Relaxed point defects in Sr4Zr4O11 (Pm)

Each is one defect in a periodic cell, named by the atoms that it adds and removes. Nearby atoms may have rearranged, and its site needn't be the most stable one. Unless it was free, the lattice is the bulk crystal's, which may come from another functional.

One interstitial Be atom (BeO44Sr16Zr16), relaxed in r2SCAN with the lattice free:
77
Lattice="11.6422 0 0.0578 5.8422 8.2028 5.894 5.8422 -8.2028 5.894" pbc="T T T"
O 7.476 -1.858 1.532
O 1.662 -1.819 1.486
O 7.431 1.677 1.492
O 1.629 1.789 1.46
O 5.357 0.045 2.738
O 11.241 0.006 2.737
Zr 5.752 -2.044 2.796
Zr 11.596 -2.037 2.821
Zr 11.618 2.034 2.831
Zr 5.785 2.116 2.781
Sr 8.685 0.006 2.976
Sr 14.443 -0.029 2.972
O 4.136 -2.356 4.035
O 9.958 -2.347 4.05
O 9.969 2.345 4.056
O 4.179 2.742 4.076
O 4.179 5.453 4.076
O 7.064 -1.723 4.423
O 12.883 -1.784 4.487
O 12.866 1.685 4.469
O 7.067 1.846 4.457
Be 15.243 4.097 4.716
Sr 5.641 -4.105 5.538
O 15.009 0.037 5.48
Sr 11.543 4.097 5.531
Sr 11.55 -4.105 5.607
O 9.145 0.012 5.556
Zr 8.704 -6.197 5.691
Zr 8.704 -2.014 5.691
Zr 8.732 2.076 5.728
Zr 8.732 6.119 5.728
Zr 14.536 -6.215 5.77
Zr 14.536 -1.995 5.77
Zr 14.519 2.048 5.805
Zr 14.519 6.146 5.805
Sr 11.63 -0.016 5.912
Sr 17.468 0.024 5.943
Sr 5.904 4.097 5.898
Sr 17.468 8.171 5.943
O 10.328 -5.88 6.991
O 16.168 -5.926 7.026
O 10.328 -2.33 6.991
O 16.168 -2.285 7.026
O 16.273 2.136 7.021
O 10.417 2.274 6.972
O 10.417 5.921 6.972
O 16.273 6.058 7.021
O 7.471 -1.797 7.354
O 13.273 -1.685 7.386
O 7.505 1.811 7.38
O 13.319 1.85 7.426
Sr 8.599 -4.105 8.183
O 12.139 -4.105 8.472
Sr 14.621 -4.105 8.558
O 11.199 -0.053 8.632
O 17.083 -0.014 8.631
Sr 8.71 4.097 8.611
Zr 11.627 -2.124 8.675
Zr 17.46 -2.042 8.725
Zr 11.594 2.036 8.69
Zr 17.438 2.029 8.715
Sr 14.513 4.097 8.661
O 17.814 4.097 8.7
O 17.811 -4.105 8.763
O 11.988 4.097 8.8
Sr 14.527 -0.014 8.87
Sr 20.285 0.021 8.866
O 15.812 -2.353 9.95
O 9.978 2.348 9.929
O 15.801 2.339 9.944
O 12.906 1.715 10.317
O 12.91 -1.854 10.351
O 18.708 -1.693 10.363
O 18.725 1.776 10.38
O 20.851 -0.045 11.374
O 14.987 -0.02 11.45
Sr 17.472 0.008 11.806
